Relaxed crystal structures

Sb8S3 (R-3m), relaxed in rev-vdW-DF2:
{"group": "R-3m", "cell": {"a": 4.181, "c": 60.843}, "sites": [["Sb", "6c", 0, 0, 0.086], ["Sb", "6c", 0, 0, 0.1799], ["Sb", "6c", 0, 0, 0.3602], ["Sb", "6c", 0, 0, 0.4457], ["S", "3a", 0, 0, 0], ["S", "6c", 0, 0, 0.2846]]}
